Relaxed structures: Fm-3m SrS(100) on F-43m AlSb(110)

3 cells of SrS(100) on 2 of AlSb(110), with [011] along [1-10]; the film is strained by +2.3% and −3.5% in the plane and +0.4% along its normal. The learned potential PET-MAD placed the film on the substrate, for up to three pairs of terminations. DFT then relaxed up to 6 Å on each side of the interface, with the rest of the substrate held and the rest of the film rigid, and the same atoms of each slab alone.

The interface (22 Al, 18 S, 22 Sb and 18 Sr atoms), relaxed in r2SCAN+rVV10:
80
Lattice="4.3594 0 0 0 12.3304 0 0 0 53.76" pbc="T T F"
Sb 2.175 1.735 6.795
Sb 2.175 7.9 6.795
Al 4.353 0.486 7.605
Al 4.353 6.652 7.605
Al 2.182 3.056 9.123
Al 2.182 9.221 9.123
Sb 0.002 4.606 9.262
Sb 0.002 10.772 9.262
Al 4.359 0.02 11.421
Sb 2.181 1.57 11.376
Al 4.359 6.186 11.421
Sb 2.181 7.736 11.376
Al 2.18 3.083 13.578
Sb 0 4.624 13.578
Al 2.18 9.248 13.578
Sb 0 10.789 13.578
Al 0 0 15.758
Sb 2.18 1.541 15.758
Al 0 6.165 15.758
Sb 2.18 7.707 15.758
Al 2.18 3.083 17.938
Sb 0 4.624 17.938
Al 2.18 9.248 17.938
Sb 0 10.789 17.938
Al 0 0 20.117
Sb 2.18 1.541 20.117
Al 0 6.165 20.117
Sb 2.18 7.707 20.117
Al 2.18 3.083 22.297
Sb 0 4.624 22.297
Al 2.18 9.248 22.297
Sb 0 10.789 22.297
Al 4.357 0.056 24.414
Sb 2.177 7.634 24.412
Sb 2.177 1.597 24.495
Al 4.357 6.093 24.563
Al 2.175 9.188 26.541
Sb 4.354 10.714 26.492
Al 2.174 3.139 26.693
Sb 4.354 4.677 26.887
Al 4.35 0.354 28.174
Sb 2.175 7.915 28.78
Sb 2.17 1.607 28.925
Al 4.355 6.433 29.054
S 4.355 5.789 31.335
Sr 2.174 3.645 31.752
Sr 2.174 8.035 31.938
S 4.353 9.999 32.037
Sr 2.174 12.025 31.957
S 4.353 1.728 32.09
S 2.173 3.863 34.847
Sr 4.353 1.755 34.949
Sr 4.353 5.849 34.94
S 2.173 7.869 34.914
Sr 4.353 9.995 34.949
S 2.173 12.03 34.978
S 4.353 1.755 37.942
Sr 2.173 3.81 37.942
S 4.353 5.865 37.942
Sr 2.173 7.92 37.942
S 4.353 9.976 37.942
Sr 2.173 12.031 37.942
Sr 4.353 1.755 40.966
S 2.173 3.81 40.966
Sr 4.353 5.865 40.966
S 2.173 7.92 40.966
Sr 4.353 9.976 40.966
S 2.173 12.031 40.966
S 4.356 1.76 43.974
Sr 2.178 3.814 43.991
S 4.356 5.871 43.974
Sr 2.178 7.924 43.991
S 4.356 9.981 43.974
Sr 2.178 12.035 43.991
Sr 4.356 1.758 46.937
Sr 4.356 5.869 46.937
Sr 4.356 9.979 46.937
S 2.176 3.815 46.982
S 2.176 7.925 46.982
S 2.176 12.035 46.982

The strained slab of Fm-3m SrS(100) alone (18 S and 18 Sr atoms), relaxed in r2SCAN+rVV10:
36
Lattice="4.3594 0 0 0 12.3304 0 0 0 28.8" pbc="T T F"
S 4.356 1.76 6.87
Sr 2.171 3.814 6.917
S 4.352 5.87 6.87
Sr 2.174 7.922 6.917
S 4.354 9.979 6.87
Sr 2.177 12.033 6.917
Sr 4.352 1.757 9.863
S 2.171 3.814 9.882
Sr 4.352 5.868 9.864
S 2.172 7.925 9.881
Sr 4.353 9.978 9.863
S 2.173 12.034 9.882
S 4.352 1.756 12.891
Sr 2.173 3.811 12.891
S 4.352 5.866 12.891
Sr 2.173 7.921 12.891
S 4.352 9.976 12.891
Sr 2.173 12.031 12.891
Sr 4.352 1.756 15.915
S 2.173 3.811 15.915
Sr 4.352 5.866 15.915
S 2.173 7.921 15.915
Sr 4.352 9.976 15.915
S 2.173 12.031 15.915
S 4.356 1.761 18.923
Sr 2.177 3.814 18.94
S 4.356 5.871 18.923
Sr 2.177 7.925 18.94
S 4.356 9.981 18.923
Sr 2.177 12.035 18.94
Sr 4.356 1.758 21.885
S 2.175 3.815 21.93
Sr 4.356 5.869 21.885
S 2.175 7.925 21.93
Sr 4.356 9.979 21.885
S 2.175 12.035 21.93
